Relaxed structures: V11Cr

Films of V11Cr with (010) faces were cut to different thicknesses. Each has the bulk's composition, and bare surfaces. Indices refer to the conventional cell of the ordered crystal (Cmmm). On the cubic axes of the simpler crystal in which V and Cr aren't told apart, (010) is of the type {110}. The in-plane lattice was held at the bulk's, and all atoms relaxed.

V11Cr (Cmmm), relaxed in r2SCAN+rVV10:
{"group": "Cmmm", "cell": {"a": 4.185, "b": 12.573, "c": 5.916}, "sites": [["Cr", "2d", 0, 0, 0.5], ["V", "2a", 0, 0, 0], ["V", "4i", 0, 0.3329, 0], ["V", "4j", 0, 0.3316, 0.5], ["V", "4l", 0, 0.5, 0.2558], ["V", "8n", 0, 0.1628, 0.2529]]}

The (010) surface of V11Cr (Cmmm), 6.3 Å film, relaxed in r2SCAN:
12
Lattice="5.9328 0 0 0 4.1957 0 0 0 17.1871" pbc="T T F"
V 2.966 0 6.529
V 0 0 6.582
V 1.519 2.098 6.602
V 4.413 2.098 6.602
V 1.504 0 8.594
V 4.429 0 8.594
V 0 2.098 8.594
Cr 2.966 2.098 8.594
V 0 0 10.605
V 1.519 2.098 10.585
V 4.413 2.098 10.585
V 2.966 0 10.658

The (010) surface of V11Cr (Cmmm), 6.3 Å film, relaxed in PBEsol:
12
Lattice="5.8812 0 0 0 4.1683 0 0 0 17.1871" pbc="T T F"
V 0 0 6.587
V 2.941 0 6.555
V 1.499 2.084 6.606
V 4.382 2.084 6.606
V 1.487 0 8.594
V 4.394 0 8.594
V 0 2.084 8.594
Cr 2.941 2.084 8.594
V 0 0 10.6
V 2.941 0 10.632
V 1.499 2.084 10.581
V 4.382 2.084 10.581

The (010) surface of V11Cr (Cmmm), 6.3 Å film, relaxed in r2SCAN+rVV10:
12
Lattice="5.9172 0 0 0 4.1846 0 0 0 17.1871" pbc="T T F"
V 2.959 0 6.53
V 0 0 6.581
V 1.514 2.092 6.601
V 4.403 2.092 6.601
V 1.5 0 8.594
V 4.418 0 8.594
V 0 2.092 8.594
Cr 2.959 2.092 8.594
V 0 0 10.606
V 1.514 2.092 10.587
V 4.403 2.092 10.587
V 2.959 0 10.657

The (010) surface of V11Cr (Cmmm), 12.5 Å film, relaxed in r2SCAN:
24
Lattice="5.9328 0 0 0 4.1957 0 0 0 23.4389" pbc="T T F"
V 2.966 0 6.545
V 0 0 6.617
V 1.531 2.098 6.62
V 4.402 2.098 6.62
V 1.51 0 8.575
V 4.423 0 8.575
V 0 2.098 8.577
Cr 2.966 2.098 8.58
V 1.499 2.098 10.64
V 4.434 2.098 10.64
V 0 0 10.669
V 2.966 0 10.694
V 2.966 2.098 12.745
V 1.499 0 12.798
V 4.434 0 12.798
V 0 2.098 12.77
V 0 0 14.862
Cr 2.966 0 14.859
V 1.51 2.098 14.864
V 4.423 2.098 14.864
V 1.531 0 16.819
V 4.402 0 16.819
V 0 2.098 16.821
V 2.966 2.098 16.894

The (010) surface of V11Cr (Cmmm), 12.5 Å film, relaxed in PBEsol:
24
Lattice="5.8812 0 0 0 4.1683 0 0 0 23.4389" pbc="T T F"
V 0 0 6.64
V 2.941 0 6.595
V 1.509 2.084 6.647
V 4.372 2.084 6.647
V 1.492 0 8.601
V 4.389 0 8.601
V 0 2.084 8.6
Cr 2.941 2.084 8.604
V 0 0 10.684
V 2.941 0 10.696
V 1.483 2.084 10.655
V 4.398 2.084 10.655
V 2.941 2.084 12.743
V 1.483 0 12.784
V 4.398 0 12.784
V 0 2.084 12.755
V 0 0 14.839
Cr 2.941 0 14.835
V 1.492 2.084 14.838
V 4.389 2.084 14.838
V 1.509 0 16.792
V 4.372 0 16.792
V 0 2.084 16.799
V 2.941 2.084 16.844

The (010) surface of V11Cr (Cmmm), 12.5 Å film, relaxed in r2SCAN+rVV10:
24
Lattice="5.9172 0 0 0 4.1846 0 0 0 23.4389" pbc="T T F"
V 0 0 6.622
V 2.959 0 6.552
V 1.524 2.092 6.626
V 4.393 2.092 6.626
V 1.505 0 8.585
V 4.412 0 8.585
V 0 2.092 8.587
Cr 2.959 2.092 8.589
V 1.495 2.092 10.642
V 4.422 2.092 10.642
V 0 0 10.672
V 2.959 0 10.696
V 2.959 2.092 12.743
V 1.495 0 12.796
V 4.422 0 12.796
V 0 2.092 12.767
Cr 2.959 0 14.849
V 0 0 14.851
V 1.505 2.092 14.854
V 4.412 2.092 14.854
V 1.524 0 16.813
V 4.393 0 16.813
V 0 2.092 16.817
V 2.959 2.092 16.887

The (010) surface of V11Cr (Cmmm), 18.8 Å film, relaxed in r2SCAN:
36
Lattice="5.9328 0 0 0 4.1957 0 0 0 29.6907" pbc="T T F"
V 2.966 0 6.51
V 0 0 6.585
V 1.524 2.098 6.588
V 4.408 2.098 6.588
V 1.51 0 8.542
V 4.423 0 8.542
V 0 2.098 8.547
Cr 2.966 2.098 8.546
V 0 0 10.643
V 1.497 2.098 10.603
V 4.435 2.098 10.603
V 2.966 0 10.659
V 0 2.098 12.735
V 2.966 2.098 12.713
V 1.501 0 12.782
V 4.432 0 12.782
V 0 0 14.845
Cr 2.966 0 14.845
V 1.518 2.098 14.845
V 4.415 2.098 14.845
V 1.501 0 16.909
V 4.432 0 16.909
V 0 2.098 16.956
V 2.966 2.098 16.978
V 0 0 19.047
V 2.966 0 19.031
V 1.497 2.098 19.088
V 4.435 2.098 19.088
V 1.51 0 21.149
V 4.423 0 21.149
V 0 2.098 21.143
Cr 2.966 2.098 21.145
V 0 0 23.106
V 1.524 2.098 23.102
V 4.408 2.098 23.102
V 2.966 0 23.18

The (010) surface of V11Cr (Cmmm), 18.8 Å film, relaxed in PBEsol:
36
Lattice="5.8812 0 0 0 4.1683 0 0 0 29.6907" pbc="T T F"
V 0 0 6.637
V 2.941 0 6.582
V 1.504 2.084 6.642
V 4.377 2.084 6.642
V 1.492 0 8.594
V 4.389 0 8.594
V 0 2.084 8.598
Cr 2.941 2.084 8.596
V 1.482 2.084 10.646
V 4.399 2.084 10.646
V 0 0 10.68
V 2.941 0 10.687
V 2.941 2.084 12.742
V 1.486 0 12.792
V 4.396 0 12.792
V 0 2.084 12.754
V 0 0 14.845
Cr 2.941 0 14.845
V 1.498 2.084 14.845
V 4.383 2.084 14.845
V 1.486 0 16.898
V 4.396 0 16.898
V 0 2.084 16.937
V 2.941 2.084 16.949
V 0 0 19.011
V 2.941 0 19.004
V 1.482 2.084 19.045
V 4.399 2.084 19.045
V 1.492 0 21.097
V 4.389 0 21.097
V 0 2.084 21.093
Cr 2.941 2.084 21.095
V 1.504 2.084 23.049
V 4.377 2.084 23.049
V 0 0 23.054
V 2.941 0 23.108

The (010) surface of V11Cr (Cmmm), 18.8 Å film, relaxed in r2SCAN+rVV10:
36
Lattice="5.9172 0 0 0 4.1846 0 0 0 29.6907" pbc="T T F"
V 2.959 0 6.527
V 0 0 6.599
V 1.519 2.092 6.603
V 4.398 2.092 6.603
V 1.506 0 8.559
V 4.411 0 8.559
V 0 2.092 8.564
Cr 2.959 2.092 8.563
V 1.494 2.092 10.615
V 4.424 2.092 10.615
V 0 0 10.654
V 2.959 0 10.67
V 0 2.092 12.74
V 2.959 2.092 12.72
V 1.496 0 12.787
V 4.421 0 12.787
V 0 0 14.845
Cr 2.959 0 14.845
V 1.513 2.092 14.845
V 4.404 2.092 14.845
V 1.496 0 16.904
V 4.421 0 16.904
V 0 2.092 16.951
V 2.959 2.092 16.971
V 0 0 19.036
V 2.959 0 19.02
V 1.494 2.092 19.076
V 4.424 2.092 19.076
V 1.506 0 21.131
V 4.411 0 21.131
V 0 2.092 21.127
Cr 2.959 2.092 21.127
V 0 0 23.092
V 1.519 2.092 23.088
V 4.398 2.092 23.088
V 2.959 0 23.164
